Relaxed structures: amorphous Ag25Se75

A learned potential made each cell by melting and quenching, and DFT then relaxed it at 0 K.

A cell of the glass, with its volume free (Ag24Se73), relaxed in r2SCAN+rVV10:
97
Lattice="13.4705 0 0 0 13.4705 0 0 0 13.4705" pbc="T T T"
Ag 6.666 1.844 0.025
Se 8.435 13.16 0.045
Se 3.857 8.763 0.142
Se 10.86 9.699 0.44
Se 5.082 6.72 0.65
Se 10.447 5.869 0.817
Ag 2.673 11.888 0.855
Ag 5.581 11.372 1.1
Se 4.605 0.423 1.241
Ag 4.714 3.936 1.273
Se 12.4 0.561 1.642
Se 11.378 3.751 1.559
Se 0.144 7.144 1.576
Se 7.286 3.789 1.725
Se 7.014 7.469 1.863
Ag 9.879 11.485 2.064
Ag 8.234 1.299 2.401
Se 2.032 8.278 2.513
Se 1.026 11.451 2.733
Se 0.909 0.39 2.894
Se 0.908 3.452 2.919
Ag 11.412 7.106 3.085
Se 10.667 0.191 3.214
Se 7.318 11.374 3.208
Se 3.282 3.249 3.391
Ag 9.394 3.726 3.386
Se 4.057 10.368 3.382
Se 4.442 1.06 3.494
Se 3.377 6.574 3.486
Se 10.26 9.386 3.87
Se 6.97 13.419 4.339
Se 6.024 9.864 4.553
Ag 2.435 11.627 4.88
Se 13.351 3.728 5.034
Se 10.09 5.785 5.031
Se 11.817 10.938 5.026
Se 6.015 4.526 5.124
Se 0 6.108 5.166
Se 8.066 6.957 5.359
Se 2.327 6.531 5.627
Se 8.911 2.22 5.651
Se 8.885 9.109 5.914
Se 12.392 0.85 5.987
Se 12.623 9.019 6.24
Se 6.652 2.627 6.26
Se 0.329 12.316 6.389
Ag 3.86 4.528 6.685
Se 4.258 11.623 6.694
Se 2.853 2.13 6.779
Se 1.353 9.698 6.806
Se 10.07 3.686 7.209
Se 9.582 12.671 7.262
Ag 11.536 6.233 7.362
Ag 4.161 9.255 7.662
Ag 1.205 3.739 7.869
Se 7.326 13.046 7.944
Se 12.79 1.605 8.208
Se 4.263 6.711 8.185
Se 6.865 9.15 8.365
Ag 11.442 9.12 8.54
Se 3.285 12.49 8.648
Se 3.994 1.276 8.653
Se 0.207 5.847 8.867
Se 6.647 6.84 8.876
Se 10.596 2.197 8.998
Se 9.56 6.598 9.102
Se 10.555 11.64 9.126
Ag 13.376 12.37 9.064
Se 0.608 9.673 9.646
Ag 2.242 7.557 9.679
Se 7.661 0.115 10.239
Ag 8.478 10.139 10.171
Se 7.786 4.071 10.331
Ag 3.011 10.261 10.484
Ag 10.407 4.525 10.613
Se 3.635 4.267 10.726
Se 10.316 8.205 10.696
Se 6.47 2.066 10.789
Se 12.943 5.02 10.982
Se 0.467 2.177 11.161
Se 5.054 9.095 11.499
Se 0.704 13.22 11.486
Ag 6.678 6.582 11.557
Se 3.109 6.283 11.862
Se 2.957 12.601 11.888
Se 6.335 11.053 11.999
Se 0.313 9.262 12.055
Ag 12.087 7.12 12.542
Se 10.466 0.524 12.572
Se 3.701 2.824 12.567
Se 10.488 2.825 12.89
Ag 8.158 4.47 12.852
Ag 8.537 10.357 13.041
Se 12.559 11.061 13.036
Se 1.318 2.814 13.25
Ag 1.034 5.514 13.251
Se 8.342 7.725 13.43

A cell of the glass, with its volume free (Ag26Se77), relaxed in r2SCAN+rVV10:
103
Lattice="13.6447 0 0 0 13.6447 0 0 0 13.6447" pbc="T T T"
Se 0.597 3.97 0.053
Se 2.652 5.18 0.375
Se 13.251 12.537 0.471
Se 10.619 1.552 0.761
Ag 6.372 1.22 0.977
Se 10.057 3.842 1.039
Se 10.842 8.692 1.075
Se 3.908 1.778 1.365
Se 5.212 7.399 1.418
Ag 13.355 10.107 1.524
Se 3.09 9.78 1.606
Se 9.369 10.419 1.6
Ag 11.019 12.451 1.803
Se 6.253 11.901 1.864
Se 0.826 0.214 2.017
Se 6.493 5.492 1.998
Se 12.945 6.137 1.963
Se 8.548 6.588 2.109
Se 3.552 3.895 2.241
Se 3.92 11.974 2.204
Ag 7.131 9.006 2.441
Ag 2.805 7.076 2.483
Se 13.159 2.1 2.723
Se 7.561 2.349 2.946
Se 0.369 7.968 2.954
Se 11.743 4.903 3.792
Se 12.498 10.945 3.998
Se 10.187 0.024 4.221
Se 7.104 11.986 4.167
Ag 8.999 10.199 4.331
Se 10.451 8.095 4.434
Se 0.984 11.804 4.357
Se 6.079 3.241 4.486
Se 12.26 1.247 4.695
Se 4.419 0.177 4.864
Se 2.36 1.34 4.976
Ag 2.853 3.879 4.984
Se 3.072 6.436 5.014
Se 6.087 8.875 4.955
Ag 4.543 11.016 5.245
Se 13.423 5.209 5.452
Se 5.389 6.646 5.463
Se 10.01 3.495 5.647
Se 8.355 5.158 5.568
Ag 13.063 7.996 5.601
Se 11.02 11.897 5.719
Se 2.052 10.154 5.805
Ag 8.622 1.001 6.129
Se 5.879 1.554 6.176
Se 9.651 7.03 6.357
Ag 7.993 9.113 6.883
Se 7.959 11.736 7.006
Ag 1.345 0.352 7.133
Ag 0.007 3.266 7.279
Se 12.446 9.904 7.422
Se 2.719 3.462 7.741
Se 12.479 0.969 7.849
Ag 12.478 5.92 7.84
Se 1.492 7.199 7.759
Se 2.154 11.458 7.763
Se 5.731 11.927 7.814
Se 7.185 4.267 8.11
Ag 5.464 6.367 8.116
Ag 10.768 3.195 8.177
Se 10.528 9.269 8.556
Se 8.683 1.348 8.752
Se 3.159 5.441 8.949
Ag 5.826 0.373 9.315
Ag 9.208 5.432 9.339
Se 7.388 7.909 9.311
Se 9.606 12.839 9.415
Se 2.948 0.49 9.496
Ag 0.335 10.845 9.452
Se 11.084 7.242 9.677
Se 6.118 3.009 9.904
Se 1.347 8.118 9.887
Se 5.163 8.413 9.937
Se 13.087 0.111 9.96
Ag 1.635 2.678 10.04
Se 13.432 4.476 10.031
Ag 5.651 11.016 10.217
Se 10.33 3.517 10.963
Se 4.484 4.382 10.952
Se 2.142 12.596 11.063
Se 11.047 13.521 11.181
Se 0.412 6.257 11.324
Ag 7.803 12.589 11.291
Se 8.847 9.093 11.381
Ag 8.067 2.343 11.604
Se 12.632 10.566 11.639
Se 7.36 5.973 12.046
Se 5.566 0.335 12.186
Ag 3.684 2.337 12.323
Se 4.166 12.065 12.326
Se 7.122 10.226 12.384
Se 1.004 2.046 12.471
Ag 5.314 7.727 12.473
Se 10.981 4.945 12.765
Se 0.258 8.988 12.759
Se 2.785 9.26 12.941
Se 6.915 4.13 13.313
Ag 9.22 7.238 13.265
Se 8.611 0.555 13.456

A cell of the glass, with its volume free (Ag24Se73), relaxed in r2SCAN+rVV10:
97
Lattice="13.4347 0 0 0 13.4347 0 0 0 13.4347" pbc="T T T"
Se 11.672 11.538 0.021
Se 9.484 1.06 0.055
Ag 2.001 2.366 0.081
Se 9.705 7.733 0.348
Se 6.019 7.983 0.4
Se 0.311 7.919 0.478
Se 13.071 3.129 0.705
Ag 0.759 10.48 0.776
Se 9.524 12.275 0.827
Ag 12.029 5.707 0.927
Se 6.07 5.85 1.231
Se 1.133 13.137 1.15
Se 9.309 4.977 1.582
Se 3.712 5.5 1.772
Se 3.76 1.885 2.1
Se 6.09 10.57 2.076
Ag 9.918 2.495 2.221
Se 9.488 9.161 2.163
Ag 2.212 7.52 2.453
Se 12.717 13.394 2.527
Se 3.059 13.213 2.713
Se 12.536 2.344 2.849
Se 2.276 10.06 3.06
Se 6.845 12.46 3.157
Se 6.564 2.991 3.43
Ag 7.243 8.597 3.383
Se 12.111 5.973 3.526
Se 2.589 3.317 3.766
Ag 11.38 8.498 3.841
Se 8.237 6.245 4.236
Se 9.971 11.813 4.202
Se 0.878 6.174 4.34
Se 8.474 1.998 4.412
Se 0.324 9.808 4.427
Se 6.211 5.042 4.536
Se 5.117 8.346 4.834
Se 5.157 13.067 4.862
Se 1.541 1.738 5.134
Ag 4.059 10.728 5.096
Se 8.377 10.531 5.4
Se 11.661 12.233 5.821
Se 0.954 8.09 5.861
Se 11.312 1.116 6.062
Se 9.994 8.941 6.144
Ag 9.178 3.861 6.194
Ag 7.178 0.669 6.328
Se 11.654 4.625 6.344
Ag 0.849 3.987 6.475
Se 3.327 5.011 6.542
Se 3.227 1.039 6.701
Ag 8.601 6.767 6.735
Se 5.995 8.442 6.999
Se 6.863 4.628 7.262
Se 2.389 10.415 7.414
Se 9.584 1.202 7.624
Ag 4.657 3.074 7.572
Ag 5.293 10.774 7.7
Se 1.051 12.291 7.877
Se 3.23 6.545 8.319
Se 11.873 8.906 8.329
Se 13.148 2.407 8.626
Se 0.8 6.033 8.632
Se 6.092 1.252 8.681
Se 11.629 4.519 8.703
Ag 12.083 11.523 8.746
Se 8.067 11.316 8.806
Se 4.512 12.954 8.837
Ag 9.282 9.062 9.055
Se 9.371 6.307 9.163
Se 7.779 4.551 9.553
Se 10.908 0.369 9.651
Ag 2.233 9.345 9.816
Se 13.409 7.928 9.881
Se 3.476 3.932 10.066
Ag 2.194 13.32 10.144
Se 4.855 8.925 10.195
Ag 6.035 11.297 10.51
Se 8.926 12.701 10.564
Se 0.478 1.773 10.821
Ag 0.954 4.449 11.027
Ag 7.376 1.197 11.216
Ag 5.668 5.034 11.167
Se 6.272 7.547 11.427
Se 11.278 10.289 11.442
Se 3.75 2.04 11.574
Se 10.496 3.699 11.612
Se 1.903 11.173 11.722
Se 12.05 5.485 11.755
Se 9.194 9.19 11.856
Ag 11.866 1.147 12.331
Se 5.835 2.684 12.544
Se 2.223 7.645 12.508
Se 8.671 4.632 12.743
Se 5.341 12.562 12.67
Se 2.81 5.416 12.93
Ag 7.497 11.009 13.016
Se 3.752 10.888 13.203

A cell of the glass, with its volume free (Ag26Se77), relaxed in r2SCAN+rVV10:
103
Lattice="13.7318 0 0 0 13.7318 0 0 0 13.7318" pbc="T T T"
Se 9.147 6.017 0.21
Se 11.086 1.375 0.307
Ag 2.953 7.154 0.26
Se 8.829 10.477 0.513
Se 3.443 10.992 0.476
Se 11.735 9.552 0.71
Se 4.989 12.844 0.736
Se 4.833 9.075 0.765
Ag 4.58 2.703 1.074
Ag 13.41 2.182 1.347
Se 0.238 8.78 1.357
Se 12.209 4.647 1.581
Se 9.872 4.236 1.698
Se 2.044 3.43 1.812
Se 1.465 5.707 1.866
Se 8.3 7.474 1.932
Ag 7.158 11.965 2.143
Ag 11.745 11.693 2.27
Se 10.391 0.382 2.41
Se 8.038 0.717 2.409
Se 5.732 4.662 2.384
Ag 1.563 11.063 2.387
Se 4.046 0.345 2.507
Se 0.099 13.297 2.533
Ag 3.718 6.247 3.131
Ag 10.33 8.606 3.093
Se 4.958 8.681 3.064
Se 12.864 8.104 3.663
Se 7.104 9.95 3.779
Ag 9.225 6.023 3.884
Ag 13.229 5.531 3.964
Ag 5.964 0.273 4.213
Se 2.561 2.86 4.235
Se 9.915 11.015 4.199
Se 2.362 9.427 4.336
Se 10.846 2.751 4.424
Ag 8.168 2.458 4.551
Se 6.509 4.376 4.63
Se 0.516 13.333 4.878
Se 0.552 3.313 5.176
Ag 3.006 11.758 5.199
Se 0.167 9.438 5.324
Se 10.945 4.92 5.443
Se 5.972 10.779 5.666
Se 3.299 5.95 5.756
Se 7.972 13.699 5.799
Se 3.978 0.278 5.947
Se 12.207 13.343 6.048
Se 1.068 5.786 6.182
Se 11.271 11.132 6.152
Ag 4.638 3.697 6.425
Ag 10.146 1.486 6.546
Se 10.53 8.081 6.502
Se 5.323 8.663 6.511
Se 8.53 6.786 6.775
Ag 3.006 9.642 7.237
Ag 9.396 4.097 7.605
Se 6.908 3.221 7.859
Se 1.65 11.755 7.893
Se 7.068 13.482 7.945
Se 3.895 0.16 8.346
Se 7.18 7.979 8.28
Se 7.782 11.218 8.313
Se 1.872 1.379 8.546
Se 2.93 3.474 8.46
Se 11.716 7.587 8.481
Se 13.658 10.303 8.536
Ag 10.32 12.106 8.485
Se 12.389 3.777 8.608
Ag 0.929 5.235 8.931
Se 10.169 1.053 9.046
Se 2.095 7.715 8.966
Se 4.208 6.658 9.142
Se 5.118 10.331 9.58
Se 12.351 1.726 9.687
Se 10.531 4.949 9.96
Se 12.477 11.736 9.987
Se 6.698 3.701 10.129
Se 10.475 8.788 10.121
Se 8.439 11.753 10.526
Se 8.571 7.421 10.563
Ag 2.717 9.766 10.593
Ag 3.961 3.858 10.752
Se 2.051 12.32 10.866
Se 6.641 1.484 11.245
Se 5.116 7.397 11.172
Ag 4.381 13.573 11.329
Se 5.882 11.363 11.487
Se 0.913 5.11 11.597
Se 10.182 3.591 11.77
Se 13.347 7.069 11.773
Ag 12.214 10.262 12.043
Ag 7.98 9.344 12.104
Se 3.37 1.975 12.523
Se 1.134 8.733 12.545
Se 1.069 1.534 12.661
Ag 12.524 4.146 12.679
Se 4.597 5.583 12.658
Se 1.087 12.883 12.94
Se 11.411 12.947 12.932
Se 9.065 12.593 13.182
Se 6.886 2.045 13.479
Ag 6.905 4.746 13.5

A cell of the glass, with its volume free (Ag24Se73), relaxed in r2SCAN+rVV10:
97
Lattice="13.4668 0 0 0 13.4668 0 0 0 13.4668" pbc="T T T"
Ag 12.573 7.18 0.146
Ag 3.492 0.994 0.465
Ag 6.738 9.893 0.64
Se 9.8 1.548 0.724
Se 9.062 4.379 1.046
Se 3.346 11.953 0.978
Se 11.689 11.72 1.362
Ag 9.087 12.533 1.438
Se 5.972 1.739 1.676
Se 8.945 6.813 1.726
Se 13.362 0.084 1.904
Se 13.069 3.906 1.86
Se 5.355 6.214 2.041
Ag 3.52 4.265 2.165
Se 2.607 8.477 2.227
Se 5.188 11.298 2.215
Se 11.192 7.063 2.346
Se 1.213 5.579 2.418
Se 8.71 10.09 2.379
Se 1.819 1.852 2.823
Ag 11.17 1.133 2.948
Se 7.244 0.253 2.99
Ag 11.606 9.644 2.952
Ag 1.442 11.76 3.018
Ag 7.426 5.057 3.26
Se 5.498 3.134 3.567
Se 0.81 9.316 3.605
Se 4.319 9.3 3.594
Se 11.665 4.025 3.781
Se 2.92 0.273 4.207
Se 7.621 10.247 4.456
Ag 2.032 3.9 4.556
Ag 7.705 2.098 4.852
Se 9.878 0.714 5.181
Se 12.972 2.489 5.175
Se 4.297 7.141 5.274
Se 7.449 8.001 5.339
Ag 9.897 7.131 5.417
Se 8.693 4.515 5.545
Se 10.859 9.824 5.473
Ag 2.294 10.467 5.48
Se 2.008 7.207 5.838
Se 5.545 12.5 5.765
Se 12.385 6.785 6.04
Se 0.216 12.322 5.964
Se 1.896 0.651 6.323
Se 4.119 2.688 6.302
Ag 9.487 11.842 6.287
Se 11.316 1.898 6.731
Se 6.951 5.45 6.816
Se 5.849 1.099 6.885
Se 1.927 5.026 6.876
Ag 5.6 8.999 6.917
Se 12.514 8.994 6.974
Se 4.119 11.218 7.142
Ag 1.896 8.796 7.872
Ag 12.926 5.259 8.038
Se 12.866 11.918 8.136
Ag 4.099 4.416 8.223
Se 8.379 12.263 8.579
Se 7.332 10.148 8.741
Se 9.203 8.612 8.821
Se 12.915 2.972 9.181
Se 7.473 5.146 9.189
Se 4.238 8.462 9.179
Se 1.79 2.711 9.315
Se 1.128 10.791 9.315
Ag 7.166 1.011 9.423
Se 9.61 1.892 9.483
Se 5.997 3.387 9.722
Se 11.646 6.845 9.694
Se 3.991 6.303 10.035
Se 2.033 0.511 10.052
Ag 0.079 8.573 10.279
Se 1.589 6.287 10.388
Se 4.458 11.574 10.645
Se 10.605 0.194 10.77
Ag 9.33 4.017 10.979
Se 9.854 9.25 11.021
Se 5.112 0.318 11.056
Ag 6.326 9.944 11.295
Ag 12.119 3.595 11.63
Se 11.01 5.897 11.807
Ag 2.212 11.21 11.983
Se 1.31 0.363 12.31
Se 8.108 8.286 12.255
Se 8.12 11.84 12.302
Se 7.036 0.375 12.603
Se 11.591 1.222 12.653
Se 1.376 3.598 12.737
Se 12.054 10.849 12.684
Se 7.488 4.166 12.818
Se 1.449 5.979 12.805
Se 0.464 9.418 12.893
Se 3.734 3.362 13.002
Se 4.591 8.755 12.971
Se 5.603 6.623 13.215

A cell of the glass, with its volume free (Ag26Se77), relaxed in r2SCAN+rVV10:
103
Lattice="13.7144 0 0 0 13.7144 0 0 0 13.7144" pbc="T T T"
Ag 7.78 7.229 0.099
Se 12.296 10.368 0.075
Se 3.119 10.258 0.212
Se 7.258 3.535 0.411
Se 5.889 5.495 0.358
Se 0.139 13.631 0.421
Ag 11.253 2.635 0.503
Se 2.148 6.092 0.544
Se 13.506 6.45 0.683
Se 4.983 13.551 0.679
Se 7.328 13.219 0.97
Ag 7.761 10.282 1.072
Se 10.364 0.222 1.3
Se 10.101 7.495 1.479
Se 4.673 2.21 1.551
Se 1.596 2.843 2.199
Se 12.935 3.674 2.436
Se 0.973 10.061 2.426
Se 1.352 0.605 2.509
Ag 4.04 12.023 2.502
Se 4.367 8.537 2.57
Se 10.473 5.47 2.661
Ag 9.623 2.188 3.009
Ag 2.491 5.697 3.039
Se 8.48 8.473 2.958
Se 11.757 12.989 2.997
Se 7.763 3.973 3.051
Se 5.989 10.189 3.124
Se 10.632 10.989 3.304
Se 5.734 2.571 3.564
Se 13.52 8.351 3.597
Se 4.927 6.594 3.862
Se 2.067 11.406 4.056
Se 12.044 2.38 4.155
Se 11.479 6.436 4.608
Se 8.604 11.708 4.617
Se 8.73 0.278 4.903
Se 1.089 4.94 5.141
Se 4.699 13.175 5.131
Ag 1.76 7.524 5.167
Ag 9.529 7.995 5.346
Ag 12.079 9.935 5.277
Se 7.819 5.23 5.39
Se 3.12 9.76 5.516
Se 2.744 3.376 5.721
Ag 5.893 11.003 5.818
Se 0.332 13.692 5.891
Ag 11.876 4.158 6.045
Ag 5.29 4.463 5.976
Se 4.181 6.828 6.165
Se 7.109 8.73 6.161
Se 10.229 0.78 6.64
Se 13.331 11.661 6.887
Se 6.402 2.3 7.003
Se 9.233 4.265 6.96
Se 4.595 0.764 7.07
Se 13.067 7.541 7.064
Se 13.434 1.643 7.43
Se 11.107 8.717 7.632
Se 2.341 10.624 7.716
Se 7.126 12.335 7.934
Ag 10.981 12.276 7.874
Ag 9.406 6.657 8.089
Se 2.674 4.017 8.243
Se 13.044 5.24 8.192
Se 7.454 8.484 8.408
Ag 8.672 1.979 8.512
Se 4.455 9.794 8.66
Ag 5.421 4.098 8.789
Se 8.891 11.017 8.811
Se 1.571 1.924 8.866
Ag 0.974 8.492 8.859
Se 5.417 11.734 9.525
Se 11.254 5.458 9.597
Se 5.953 6.461 9.761
Se 10.915 2.04 9.934
Se 2.787 7.242 10.146
Se 13.194 10.427 10.137
Se 1.438 11.763 10.247
Se 11.581 13.502 10.27
Se 8.069 5.725 10.525
Se 4.739 1.066 10.571
Se 2.241 4.971 10.715
Ag 0.407 0.41 10.867
Se 6.174 2.851 11.027
Ag 8.152 11.28 11.305
Ag 8.846 2.266 11.435
Ag 11.52 7.231 11.488
Se 8.958 7.717 11.506
Ag 4.558 4.926 11.899
Se 2.946 1.184 12.081
Se 13.313 9.037 12.115
Se 7.824 13.676 12.408
Ag 2.574 8.177 12.504
Se 6.549 9.562 12.503
Ag 10.409 12.928 12.485
Se 4.838 11.22 12.569
Se 12.536 5.173 12.725
Ag 1.93 12.319 12.814
Se 13.526 1.913 12.978
Ag 2.2 3.53 13.216
Se 9.993 10.272 13.181
Se 9.373 4.186 13.286
